Relaxed structures from a DFT study of a free-standing 1.84 nm thick (111) film of CoSi2 (Fm-3m); 18 atomic layers, both faces Si-terminated and cut 0.77 Å above the next Co layer, with 8.2 N atoms/nm² adsorbed in an ordered layer on the top face

They can include metastable forms, forms that only their symmetry keeps from distorting, and reference structures, such as a clean host or a free molecule. Many lattices were held, and may come from another functional.

A film (6 Co, 1 N and 12 Si atoms), relaxed in PBEsol:
19
Lattice="3.757 0 0 1.8785 3.2536 0 0 0 31.9" pbc="T T F"
Si 1.825 1.026 7.691
Co 5.582 3.196 8.338
Si 3.702 2.112 9.096
Si 5.571 3.193 10.629
Co 3.693 2.109 11.4
Si 1.814 1.024 12.141
Si 3.672 2.106 13.705
Co 1.792 1.022 14.447
Si 5.548 3.19 15.208
Si 1.775 1.018 16.746
Co 5.531 3.188 17.512
Si 3.653 2.101 18.263
Si 5.502 3.164 19.803
Co 3.612 2.068 20.574
Si 1.751 0.991 21.28
Si 3.86 2.196 22.875
Co 1.944 1.048 23.527
Si 3.83 0.223 24.49
N 2.871 1.992 24.89

A film (6 Co, 1 N and 12 Si atoms), relaxed in PBEsol:
19
Lattice="3.757 0 0 1.8785 3.2536 0 0 0 31.9" pbc="T T F"
Si 1.888 1.085 7.706
Co 0.01 0 8.353
Si 3.765 2.171 9.109
Si 3.754 0.003 10.644
Co 3.754 2.172 11.412
Si 1.875 1.088 12.149
Si 3.727 2.182 13.715
Co 1.846 1.098 14.452
Si 3.723 0.013 15.21
Si 1.826 1.101 16.75
Co 3.703 0.018 17.513
Si 3.703 2.184 18.259
Si 5.544 3.25 19.804
Co 3.654 2.155 20.569
Si 1.791 1.078 21.284
Si 3.858 2.258 22.869
Co 1.941 1.111 23.537
Si 3.822 0.286 24.495
N 2.855 2.055 24.903

A film (6 Co, 1 N and 12 Si atoms), relaxed in PBEsol:
19
Lattice="3.757 0 0 1.8785 3.2536 0 0 0 31.9" pbc="T T F"
Si 1.89 1.079 7.669
Co 1.89 3.248 8.316
Si 3.767 2.164 9.074
Si 1.885 3.252 10.608
Co 3.763 2.167 11.377
Si 1.884 1.081 12.117
Si 3.748 2.174 13.681
Co 1.868 1.089 14.422
Si 3.746 0.006 15.181
Si 1.853 1.104 16.72
Co 3.729 0.019 17.485
Si 3.733 2.189 18.235
Si 3.738 0.055 19.775
Co 3.741 2.239 20.545
Si 1.866 1.136 21.252
Si 3.756 1.967 22.846
Co 1.915 0.946 23.498
Si 5.452 2.978 24.462
N 3.442 2.922 24.858

A film (6 Co, 1 N and 12 Si atoms), relaxed in PBEsol:
19
Lattice="3.757 0 0 1.8785 3.2536 0 0 0 31.9" pbc="T T F"
Si 1.866 1.026 7.725
Co 1.866 3.195 8.371
Si 3.744 2.109 9.128
Si 1.873 3.182 10.662
Co 3.751 2.098 11.431
Si 1.872 1.013 12.171
Si 3.76 2.078 13.736
Co 1.882 0.992 14.476
Si 1.883 3.16 15.236
Si 1.886 0.977 16.775
Co 1.885 3.145 17.54
Si 3.766 2.062 18.291
Si 1.917 3.128 19.829
Co 3.812 2.039 20.603
Si 1.918 0.967 21.301
Si 3.558 2.205 22.904
Co 1.754 1.12 23.543
Si 5.283 3.173 24.507
N 4.223 1.468 24.895

A film (6 Co, 1 N and 12 Si atoms), relaxed in r2SCAN:
19
Lattice="3.757 0 0 1.8785 3.2536 0 0 0 31.9" pbc="T T F"
Si 1.879 1 7.701
Co 1.88 3.17 8.35
Si 3.758 2.085 9.113
Si 1.879 3.168 10.638
Co 3.758 2.083 11.415
Si 1.88 0.999 12.165
Si 3.761 2.081 13.719
Co 1.882 0.996 14.469
Si 1.883 3.166 15.232
Si 1.889 0.993 16.768
Co 1.888 3.161 17.536
Si 3.769 2.078 18.293
Si 1.91 3.16 19.83
Co 3.802 2.074 20.601
Si 1.908 1 21.317
Si 3.552 2.226 22.894
Co 1.746 1.145 23.568
Si 5.252 3.159 24.547
N 4.224 1.393 24.97
